Relaxed structures: BiOI on MoO3

In the stack, the two sheets are strained by up to about 3% to share a cell.

The stack (Bi16I16Mo18O70), relaxed in r2SCAN+rVV10:
120
Lattice="11.1385 0 0 0 11.4413 0 0 0 29.6526" pbc="T T F"
O 2.783 0.128 7.004
O 6.496 0.128 7.004
O 10.208 0.129 7.004
O 2.782 3.942 7.004
O 6.496 3.942 7.004
O 10.209 3.942 7.004
O 2.783 7.756 7.004
O 6.495 7.756 7.004
O 10.208 7.756 7.003
Mo 2.783 0.238 8.67
Mo 6.498 0.238 8.67
Mo 10.21 0.238 8.67
Mo 2.783 4.052 8.67
Mo 6.498 4.052 8.67
Mo 10.21 4.052 8.67
Mo 2.785 7.866 8.67
Mo 6.496 7.866 8.67
Mo 10.209 7.866 8.669
O 2.784 1.987 8.934
O 6.497 1.987 8.934
O 10.21 1.987 8.934
O 2.784 5.801 8.934
O 6.497 5.801 8.934
O 10.21 5.801 8.934
O 2.784 9.614 8.934
O 6.497 9.614 8.934
O 10.21 9.614 8.934
O 0.928 0.002 9.193
O 4.641 0.002 9.194
O 8.354 0.002 9.193
O 0.927 3.816 9.193
O 4.641 3.817 9.193
O 8.354 3.816 9.193
O 0.928 7.63 9.194
O 4.641 7.63 9.194
O 8.353 7.63 9.193
O 2.783 3.804 11.086
O 6.499 3.804 11.085
O 10.211 3.804 11.09
O 2.786 7.618 11.088
O 6.497 7.618 11.089
O 10.21 7.618 11.08
O 2.784 11.431 11.087
O 6.498 11.431 11.086
O 10.21 11.432 11.089
O 4.641 1.825 11.342
O 0.929 5.638 11.349
O 0.929 9.455 11.348
O 0.928 1.826 11.354
O 8.354 1.826 11.352
O 4.641 5.641 11.352
O 8.354 5.639 11.351
O 4.641 9.452 11.354
O 8.354 9.454 11.35
Mo 0.928 3.581 11.617
Mo 4.642 3.578 11.604
Mo 8.354 3.58 11.616
Mo 0.928 7.393 11.604
Mo 4.641 7.395 11.619
Mo 8.355 7.394 11.608
Mo 0.928 11.208 11.616
Mo 4.641 11.208 11.608
Mo 8.354 11.208 11.615
O 0.932 3.686 13.286
O 4.645 3.675 13.273
O 8.349 3.684 13.285
O 0.914 7.503 13.272
O 4.641 7.496 13.29
O 8.371 7.501 13.276
O 0.929 11.307 13.286
O 4.644 11.325 13.276
O 8.353 11.31 13.285
I 1.707 1.603 16.482
I 7.267 1.602 16.477
I 4.484 4.473 16.514
I 10.058 4.465 16.482
I 1.714 7.318 16.513
I 7.26 7.319 16.502
I 4.485 10.17 16.501
I 10.058 10.177 16.477
Bi 1.704 4.462 18.349
Bi 7.271 4.462 18.35
Bi 4.488 7.321 18.346
Bi 1.704 10.181 18.35
Bi 4.487 1.601 18.35
Bi 10.057 1.601 18.351
Bi 10.057 7.321 18.351
Bi 7.271 10.181 18.35
O 0.309 0.173 19.573
O 3.095 0.172 19.573
O 5.88 0.172 19.573
O 8.665 0.172 19.572
O 0.309 3.03 19.574
O 3.095 3.031 19.575
O 5.88 3.031 19.575
O 8.665 3.031 19.573
O 0.309 5.893 19.576
O 3.093 5.891 19.578
O 5.882 5.891 19.578
O 8.665 5.892 19.575
O 0.309 8.753 19.574
O 3.093 8.755 19.578
O 5.882 8.755 19.577
O 8.665 8.753 19.574
Bi 1.703 1.601 20.793
Bi 7.271 1.601 20.793
Bi 4.487 4.462 20.793
Bi 10.057 4.462 20.793
Bi 1.704 7.321 20.793
Bi 7.271 7.321 20.793
Bi 4.487 10.18 20.793
Bi 10.057 10.181 20.793
I 4.487 1.6 22.657
I 10.056 1.6 22.657
I 1.702 4.46 22.657
I 7.273 4.46 22.657
I 4.487 7.321 22.657
I 10.056 7.321 22.657
I 1.702 10.182 22.657
I 7.273 10.182 22.657
